Relaxed crystal structures

Sc6B (P-31m), relaxed in r2SCAN:
{"group": "P-31m", "cell": {"a": 5.795, "c": 5.535}, "sites": [["Sc", "6k", 0.3332, 0, 0.2426], ["B", "1a", 0, 0, 0]]}

ScF3 (Pm-3m), relaxed in r2SCAN:
{"group": "Pm-3m", "cell": {"a": 4.03}, "sites": [["Sc", "1a", 0, 0, 0], ["F", "3d", 0.5, 0, 0]]}

Sc5Si3 (P63/mcm), relaxed in revTPSS:
{"group": "P6_3/mcm", "cell": {"a": 7.859, "c": 5.773}, "sites": [["Sc", "4d", "1/3", "2/3", 0], ["Sc", "6g", 0.2418, 0, 0.25], ["Si", "6g", 0.6043, 0, 0.25]]}
